Relaxed structures from a DFT study of GeH4 adsorbed on Mo(110), with half a layer of O in threefold hollows (2×1)

They can include metastable forms and reference structures, such as a clean host or a free molecule. Learned potentials proposed many of the starting structures, and made any amorphous part.

A slab (GeH4Mo64O8), relaxed in RPBE with the first 32 atoms held:
77
Lattice="10.9969 0 0 -3.6656 10.3679 0 0 0 25.2425" pbc="T T F"
Mo 0.917 1.297 5.048
Mo 3.665 1.297 5.048
Mo 6.415 1.297 5.048
Mo 9.164 1.297 5.048
Mo 0 3.888 5.048
Mo 2.749 3.888 5.048
Mo 5.499 3.888 5.048
Mo 8.247 3.888 5.048
Mo -0.917 6.48 5.048
Mo 1.833 6.48 5.048
Mo 4.582 6.48 5.048
Mo 7.331 6.48 5.048
Mo -1.833 9.072 5.048
Mo 0.917 9.072 5.048
Mo 3.665 9.072 5.048
Mo 6.415 9.072 5.048
Mo 0 0 7.293
Mo 2.749 0 7.293
Mo 5.499 0 7.293
Mo 8.247 0 7.293
Mo -0.917 2.592 7.293
Mo 1.833 2.592 7.293
Mo 4.582 2.592 7.293
Mo 7.331 2.592 7.293
Mo -1.833 5.184 7.293
Mo 0.917 5.184 7.293
Mo 3.665 5.184 7.293
Mo 6.415 5.184 7.293
Mo -2.749 7.776 7.293
Mo 0 7.776 7.293
Mo 2.749 7.776 7.293
Mo 5.499 7.776 7.293
Mo 3.651 1.322 9.504
Mo 9.145 1.312 9.527
Mo 2.727 3.899 9.503
Mo 8.239 3.901 9.545
Mo 1.81 6.498 9.508
Mo 7.326 6.489 9.541
Mo 0.896 9.096 9.507
Mo 6.406 9.082 9.533
Mo 0.902 1.304 9.575
Mo 6.409 1.3 9.567
Mo -0.025 3.901 9.59
Mo 5.494 3.895 9.561
Mo -0.93 6.505 9.593
Mo 4.579 6.488 9.563
Mo -1.824 9.093 9.557
Mo 3.66 9.081 9.573
Mo 5.398 0.1 11.72
Mo 10.883 0.101 11.738
Mo 4.462 2.686 11.716
Mo 3.527 5.264 11.712
Mo 2.625 7.869 11.724
Mo 1.84 2.555 11.789
Mo 7.312 2.564 11.808
Mo 9.987 2.661 11.778
Mo 0.924 5.148 11.785
Mo 6.356 5.147 11.776
Mo -0.004 7.734 11.78
Mo 5.47 7.755 11.794
Mo 8.111 7.827 11.824
Mo -0.908 10.325 11.778
Mo 4.59 10.341 11.809
Mo 9.029 5.283 11.895
O 1.332 0.904 12.931
O 6.811 0.892 12.95
O 5.875 3.48 12.944
H 8.779 3.561 12.919
O 4.933 6.093 12.919
O 4.055 8.692 12.938
O 0.466 3.492 12.953
O -0.337 6.116 13.004
O -1.316 8.735 12.961
H 7.295 7.831 13.561
Ge 7.96 6.306 14.147
H 6.684 5.899 14.922
H -1.973 6.741 15.184
